Relaxed crystal structures

La4Te3 (I-43d), relaxed in r2SCAN:
{"group": "I-43d", "cell": {"a": 9.645}, "sites": [["La", "16c", 0.0706, 0.0706, 0.0706], ["Te", "12a", 0.375, 0, 0.25]]}

La4S3 (Cmmm), relaxed in r2SCAN:
{"group": "Cmmm", "cell": {"a": 8.267, "b": 11.73, "c": 4.168}, "sites": [["La", "4g", 0.2563, 0, 0], ["La", "4j", 0, 0.2546, 0.5], ["S", "2c", 0.5, 0, 0.5], ["S", "4e", 0.25, 0.25, 0]]}

LaS (Fm-3m), relaxed in r2SCAN:
{"group": "Fm-3m", "cell": {"a": 5.887}, "sites": [["La", "4a", 0, 0, 0], ["S", "4b", 0.5, 0.5, 0.5]]}

Sc4S3 (I-43d), relaxed in r2SCAN:
{"group": "I-43d", "cell": {"a": 7.776}, "sites": [["Sc", "16c", 0.0667, 0.0667, 0.0667], ["S", "12a", 0.375, 0, 0.25]]}

Sc4Te3 (Cmmm), relaxed in r2SCAN:
{"group": "Cmmm", "cell": {"a": 8.124, "b": 11.342, "c": 4.021}, "sites": [["Sc", "4g", 0.2219, 0, 0], ["Sc", "4j", 0, 0.2287, 0.5], ["Te", "2c", 0.5, 0, 0.5], ["Te", "4e", 0.25, 0.25, 0]]}

La4Te3 (Cmmm), relaxed in r2SCAN:
{"group": "Cmmm", "cell": {"a": 9.046, "b": 12.749, "c": 4.521}, "sites": [["La", "4g", 0.2445, 0, 0], ["La", "4j", 0, 0.2479, 0.5], ["Te", "2c", 0.5, 0, 0.5], ["Te", "4e", 0.25, 0.25, 0]]}

La4S3 (I-43d), relaxed in r2SCAN:
{"group": "I-43d", "cell": {"a": 8.833}, "sites": [["La", "16c", 0.0668, 0.0668, 0.0668], ["S", "12a", 0.375, 0, 0.25]]}

Sc4Te3 (I-43d), relaxed in r2SCAN:
{"group": "I-43d", "cell": {"a": 8.648}, "sites": [["Sc", "16c", 0.0759, 0.0759, 0.0759], ["Te", "12a", 0.375, 0, 0.25]]}

Tm4S3 (Cmmm), relaxed in r2SCAN:
{"group": "Cmmm", "cell": {"a": 7.561, "b": 10.68, "c": 3.783}, "sites": [["Tm", "4g", 0.2455, 0, 0], ["Tm", "4j", 0, 0.2496, 0.5], ["S", "2c", 0.5, 0, 0.5], ["S", "4e", 0.25, 0.25, 0]]}
